Relaxed structures: La0.5Bi0.5Al0.75Sc0.25O3/LaAl0.75Sc0.25O3 on La0.5Bi0.5Al0.75Sc0.25O3(001)

Each layer is strained to the substrate's lattice, and an alloy is one ordered cell. In a superlattice, the layers' middles were held while the interfaces relaxed.

Bulk LaAl0.75Sc0.25O3, strained in its (001) plane, started from a⁻a⁻c⁺ tilts (LaAl0.75Sc0.25O3), relaxed in r2SCAN:
{"group": "P-1", "cell": {"a": 5.446, "b": 5.446, "c": 7.746, "alpha": 90.07, "beta": 90.38, "gamma": 90.0}, "sites": [["Al", "1a", 0, 0, 0], ["Al", "1b", 0, 0, 0.5], ["Al", "1e", 0.5, 0.5, 0], ["La", "2i", 0.0012, 0.4993, 0.2443], ["La", "2i", 0.4943, 0.9982, 0.7579], ["O", "2i", 0.0202, 0.9613, 0.7538], ["O", "2i", 0.1908, 0.2859, 0.5111], ["O", "2i", 0.2333, 0.735, 0.0274], ["O", "2i", 0.2657, 0.2326, 0.9904], ["O", "2i", 0.2852, 0.8085, 0.4739], ["O", "2i", 0.4817, 0.5371, 0.763], ["Sc", "1h", 0.5, 0.5, 0.5]]}

Bulk LaAl0.75Sc0.25O3, strained in its (001) plane, started from a⁻a⁻c⁻ tilts (LaAl0.75Sc0.25O3), relaxed in r2SCAN:
{"group": "P-1", "cell": {"a": 5.446, "b": 5.446, "c": 7.747, "alpha": 90.06, "beta": 90.39, "gamma": 90.0}, "sites": [["Al", "1a", 0, 0, 0], ["Al", "1b", 0, 0, 0.5], ["Al", "1e", 0.5, 0.5, 0], ["La", "2i", 0.0012, 0.4993, 0.2443], ["La", "2i", 0.4942, 0.9982, 0.7579], ["O", "2i", 0.02, 0.9608, 0.7538], ["O", "2i", 0.1909, 0.2858, 0.5116], ["O", "2i", 0.2334, 0.7351, 0.0275], ["O", "2i", 0.2656, 0.2327, 0.99], ["O", "2i", 0.2851, 0.8084, 0.4738], ["O", "2i", 0.482, 0.5376, 0.763], ["Sc", "1h", 0.5, 0.5, 0.5]]}

A superlattice of the two layers (18 Al, 6 Bi, 18 La, 72 O and 6 Sc atoms), relaxed in r2SCAN:
120
Lattice="5.446 0 0 0 5.446 0 0.027 0.3296 46.455" pbc="T T T"
Al 2.734 2.733 -0.002
O 4.191 1.47 0.088
O 3.966 4.217 0.184
O 2.455 2.622 1.836
O 0.201 0.222 1.918
Bi 0.119 2.517 1.92
La 2.747 5.429 1.866
O 4.454 3.886 3.689
O 3.86 1.025 3.796
Sc 2.735 2.753 3.866
O 1.611 4.478 3.935
Al 0.011 5.469 3.866
O 1.01 1.616 4.051
La 2.72 0.071 5.842
O 5.274 5.279 5.823
O 3.001 2.884 5.904
Bi 5.346 2.967 5.856
O 1.528 1.261 7.548
Al 0.021 0.059 7.738
Al 2.744 2.782 7.738
O 1.239 4.013 7.674
O 4.248 1.55 7.803
O 3.959 4.303 7.928
Bi 0.141 2.596 9.625
O 2.486 2.675 9.572
La 2.769 5.493 9.631
O 0.212 0.287 9.654
O 4.471 3.951 11.419
O 3.88 1.086 11.548
Al 0.031 0.088 11.608
Sc 2.754 2.811 11.608
O 1.628 4.537 11.667
O 1.037 1.672 11.796
La 2.739 0.13 13.584
O 3.021 2.948 13.643
Bi 5.367 3.027 13.59
O 5.296 5.335 13.561
O 1.55 1.317 15.29
O 1.254 4.069 15.41
Al 0.039 0.117 15.477
O 4.269 1.612 15.542
Al 2.762 2.842 15.477
O 3.974 4.366 15.667
O 2.504 2.741 17.312
O 0.231 0.343 17.394
Bi 0.16 2.654 17.359
La 2.785 5.552 17.376
O 4.494 4.007 19.165
O 3.893 1.145 19.281
Al 0.047 0.154 19.351
Sc 2.77 2.87 19.35
O 1.644 4.599 19.421
O 1.05 1.737 19.528
Bi 5.385 3.106 21.297
O 5.303 5.401 21.299
La 2.757 0.195 21.35
O 3.048 2.999 21.381
O 1.537 1.404 23.035
O 1.309 4.15 23.128
Al 0.06 0.196 23.232
Al 2.769 2.889 23.219
O 4.243 1.617 23.291
O 4.047 4.365 23.428
La 2.776 0.182 25.123
O 0.265 0.287 25.126
O 2.579 2.821 25.053
La 0.062 2.884 25.071
O 4.458 4.089 26.887
O 3.941 1.238 27.005
Al 0.052 0.2 27.091
Sc 2.775 2.925 27.09
O 1.61 4.609 27.183
O 1.095 1.755 27.286
La 2.775 0.222 29.074
La 0.04 2.968 29.084
O 2.974 3.035 29.127
O 5.283 5.551 29.055
O 1.489 1.496 30.751
O 1.312 4.225 30.889
Al 0.045 0.226 30.963
O 4.225 1.674 31.037
Al 2.768 2.949 30.963
O 4.048 4.403 31.175
La 0.053 2.931 32.838
O 2.564 2.862 32.799
O 0.254 0.349 32.87
La 2.762 5.678 32.855
O 4.444 4.144 34.634
O 3.93 1.291 34.75
Al 0.041 0.252 34.836
Sc 2.764 2.975 34.836
O 1.597 4.66 34.922
O 1.083 1.807 35.038
La 2.765 0.272 36.817
La 0.028 3.02 36.834
O 5.274 5.601 36.802
O 2.963 3.089 36.873
O 1.481 1.546 38.497
O 1.301 4.276 38.634
Al 0.036 0.278 38.709
Al 2.758 3.002 38.709
O 4.216 1.727 38.784
O 4.037 4.456 38.921
O 2.553 2.916 40.545
O 0.245 0.4 40.617
La 0.042 2.983 40.589
La 2.752 5.73 40.598
O 4.433 4.197 42.386
O 3.919 1.343 42.489
Al 0.03 0.305 42.581
Sc 2.753 3.027 42.582
O 1.588 4.713 42.667
O 1.071 1.862 42.786
La 2.752 0.324 44.549
O 5.264 5.663 44.546
O 2.951 3.132 44.619
La 5.466 3.068 44.601
O 1.481 1.589 46.243
O 1.287 4.336 46.381
Al 5.469 5.755 46.44
